Relaxed surfaces of SnW2O8 (P2/c)

Miller indices refer to the conventional cell with roughly a = 5.1 Å, b = 5.9 Å, c = 10.8 Å, beta = 117.7°. A slab's termination, or an adsorbate's site, needn't be the most stable one. Unless it was free, the lattice is the bulk crystal's, which may come from another functional.

A (011) slab (48 O, 6 Sn and 12 W atoms), relaxed in r2SCAN:
66
Lattice="4.9446 0 0 -0.0834 11.0647 0 0 0 29.8176" pbc="T T F"
O 3.163 8.974 6.986
O 1.807 4.416 7.331
W 3.889 9.242 8.491
O 0.413 8.175 8.596
O 0.347 2.52 8.691
O 4.178 11.035 8.678
W 1.126 4.199 8.861
O 4.591 5.218 8.874
Sn 3.821 1.655 9.712
O 2.827 8.631 9.797
O 2.782 3.409 9.876
O 2.058 5.748 9.923
O 2.089 0.623 10.121
Sn 1.205 7.571 10.37
W 3.734 5.007 10.848
O 0.166 3.919 11.002
O 4.476 6.657 11.042
O 0.557 9.491 11.044
O 4.673 1.114 11.467
W 1.316 10.987 11.655
O 1.874 7.447 12.321
O 2.296 1.789 12.447
O 3.041 4.829 12.505
O 2.771 10.405 12.468
W 3.747 1.238 13.306
O 0.476 0.052 13.504
O 4.409 2.801 13.833
O 0.453 5.583 13.822
O 4.658 8.232 13.833
W 1.173 7.237 13.946
Sn 3.703 4.657 14.444
O 3.001 0.591 14.814
O 2.847 6.494 14.902
O 2.097 8.808 14.915
O 2.027 3.646 15.004
Sn 1.241 10.645 15.373
W 3.771 8.065 15.872
O 0.619 1.437 15.985
O 0.286 7.07 15.984
O 4.491 9.72 15.996
O 4.552 4.185 16.313
W 1.281 2.999 16.512
O 2.174 4.897 17.35
O 1.904 10.473 17.313
O 2.732 2.448 17.371
O 3.071 7.856 17.497
W 3.628 4.316 18.163
O 0.355 3.123 18.351
O 4.862 0.319 18.816
O 4.388 5.811 18.773
O 0.469 8.645 18.775
W 1.211 10.296 18.969
Sn 3.74 7.731 19.448
O 2.939 3.615 19.697
O 2.246 0.828 19.942
O 2.886 9.554 19.894
O 2.118 6.671 20.021
Sn 1.207 2.583 20.106
O 0.354 10.084 20.944
W 3.902 0.039 20.956
O 4.681 1.718 21.127
O 0.767 4.267 21.139
O 4.532 7.127 21.222
W 1.055 6.06 21.327
O 3.137 10.886 22.487
O 1.782 6.329 22.832

A (010) slab (32 O, 4 Sn and 8 W atoms), relaxed in r2SCAN:
44
Lattice="4.9446 0 0 -0.0834 9.4109 0 0 0 25.1716" pbc="T T F"
O 3.19 5.371 6.565
O 4.102 8.746 6.565
O 2.046 1.065 7.387
O 0.385 3.64 7.387
W 3.437 0.02 7.925
W 3.938 4.686 7.925
Sn 1.215 2.353 8.715
O 4.554 1.154 8.753
O 2.821 3.551 8.753
O 4.432 5.969 9.091
O 2.86 8.147 9.091
O 1.918 1.16 10.269
O 0.513 3.545 10.269
O 1.983 5.891 10.583
Sn 3.646 7.058 10.633
O 0.364 8.225 10.583
W 1.185 0.148 11.552
W 1.246 4.557 11.552
O 4.671 1.06 11.967
O 2.704 3.646 11.967
O 4.523 5.696 11.976
O 2.768 8.42 11.976
O 2.093 0.991 13.196
O 0.338 3.715 13.196
O 2.157 5.765 13.204
O 0.19 8.351 13.204
W 3.615 4.854 13.62
W 3.676 9.263 13.62
Sn 1.215 2.353 14.539
O 4.497 1.186 14.589
O 2.878 3.519 14.589
O 4.348 5.865 14.903
O 2.944 8.251 14.903
O 2.001 1.264 16.081
O 0.43 3.442 16.081
O 2.04 5.86 16.418
O 0.307 8.257 16.418
Sn 3.646 7.058 16.457
W 0.923 4.725 17.247
W 1.424 9.391 17.247
O 4.476 5.771 17.785
O 2.816 8.346 17.785
O 0.759 0.665 18.606
O 1.672 4.04 18.606

A (111) slab (64 O, 8 Sn and 16 W atoms), relaxed in r2SCAN:
88
Lattice="7.6362 0 0 -1.2868 12.0168 0 0 0 27.6182" pbc="T T F"
O 1.205 0.233 7.123
O 4.716 6.458 7.312
O 5.178 11.923 8.29
O 6.984 5.165 8.425
O 2.02 5.794 8.438
W 0.628 0.11 8.707
W 3.95 6.377 8.811
O 2.634 10.919 8.764
O 3.08 8.039 8.868
O 4.344 1.616 9.22
O 3.976 4.503 9.205
O 0.346 7.686 9.332
Sn 1.603 9.268 9.318
O -0.007 10.528 9.261
O 1.506 1.579 9.444
W 0.515 5.851 9.429
W 5.059 0.027 9.683
Sn 2.893 2.971 9.766
O 5.181 6.838 10.092
O 1.333 4.225 10.392
O 4.46 10.052 10.409
O 6.828 0.519 10.557
O 6.312 3.397 11.192
O 1.95 9.444 11.282
O 3.086 11.893 11.333
O -0.134 5.848 11.363
O 3.616 2.888 11.63
O -0.663 8.736 11.759
Sn 5.882 7.022 12.005
W 3.8 9.939 12.05
O 0.007 11.392 12.202
O 0.815 2.302 12.3
W 0.522 4.085 12.264
O 4.758 5.343 12.341
W 5.07 3.573 12.445
O 4.295 8.263 12.432
Sn 7.281 0.634 12.508
W 0.513 9.758 12.699
O 4.993 10.933 12.961
O 1.929 4.684 13.163
O 5.72 1.81 13.275
O 1.217 7.712 13.29
O 6.869 4.26 13.475
O 2.358 10.192 13.544
O 3.124 1.029 14.144
O 6.349 7.113 14.074
O 4.273 3.479 14.344
O -0.146 9.594 14.328
O 0.429 0.605 14.455
O 3.714 6.373 14.657
W 0.558 7.547 14.92
Sn 2.713 4.654 15.11
W 4.924 1.716 15.174
O 4.412 9.042 15.186
O 1.543 2.986 15.318
O 3.949 11.963 15.277
W 1.835 1.204 15.355
O 1.064 5.914 15.416
W 4.907 7.366 15.568
Sn 2.825 10.283 15.613
O 1.733 8.569 15.859
O 6.378 2.4 15.988
O 5.621 5.413 16.285
O 6.757 7.862 16.336
O 1.205 11.457 16.255
O 3.682 1.892 16.427
O 3.165 4.77 17.061
O 1.025 1.064 17.226
O 4.247 7.254 17.209
O 3.526 10.467 17.527
Sn 7.101 2.318 17.852
W 4.935 5.261 17.936
O 0.852 3.71 18.174
W 0.556 11.454 18.189
Sn -0.532 8.037 18.3
O 0.725 9.62 18.287
O 6.018 0.786 18.414
O 5.65 3.673 18.398
O 1.078 6.777 18.357
O 5.627 9.266 18.75
W 4.757 10.928 18.807
W 1.729 5.179 18.911
O 6.073 6.386 18.854
O 3.01 0.124 19.193
O -0.949 11.512 19.18
O 3.529 5.382 19.328
O 3.991 10.847 20.306
O 1.153 5.056 20.495

A (100) slab (48 O, 6 Sn and 12 W atoms), relaxed in r2SCAN:
66
Lattice="5.8192 0 0 0 10.5922 0 0 0 26.3328" pbc="T T F"
O 3.216 4.877 7.467
O 2.603 10.173 7.467
O 1.054 2.157 7.573
O 0.406 4.868 7.573
O 4.765 7.453 7.573
O 5.413 10.165 7.573
W 1.804 3.806 7.989
W 4.015 9.102 7.989
O 3.496 2.373 8.115
O 2.324 7.67 8.115
Sn 1.141 0.428 8.608
Sn 4.678 5.724 8.608
O 1.929 3.847 9.7
O 3.89 9.143 9.7
O 5.376 1.232 9.784
W 4.024 2.367 9.797
O 4.77 4.005 9.766
O 0.443 6.528 9.784
W 1.795 7.663 9.797
O 1.05 9.301 9.766
O 2.381 1.192 10.173
O 3.438 6.488 10.173
O 3.559 2.589 11.77
O 2.26 7.885 11.77
O 0.602 2.64 12.023
O 5.218 7.937 12.023
W 1.885 1.409 12.162
O 4.92 5.194 12.204
W 3.934 6.705 12.162
O 0.899 10.49 12.204
O 2.296 5.237 12.451
O 3.523 10.534 12.451
Sn 4.868 3.406 13.166
Sn 0.952 8.702 13.166
O 2.296 1.574 13.882
O 3.523 6.87 13.882
O 4.92 1.617 14.129
O 0.899 6.913 14.129
W 3.934 0.106 14.17
W 1.885 5.402 14.17
O 0.602 4.171 14.31
O 5.218 9.467 14.31
O 3.559 4.223 14.563
O 2.26 9.519 14.563
O 3.438 0.323 16.16
O 2.381 5.619 16.16
O 0.443 0.283 16.549
W 4.024 4.444 16.535
O 5.376 5.579 16.549
W 1.795 9.74 16.535
O 4.77 2.807 16.567
O 1.929 2.965 16.633
O 1.05 8.103 16.567
O 3.89 8.261 16.633
Sn 4.678 1.087 17.724
Sn 1.141 6.384 17.724
O 3.496 4.438 18.218
O 2.324 9.734 18.218
W 1.804 3.005 18.344
W 4.015 8.301 18.344
O 0.406 1.943 18.76
O 1.054 4.654 18.76
O 5.413 7.239 18.76
O 4.765 9.95 18.76
O 3.216 1.934 18.865
O 2.603 7.23 18.865
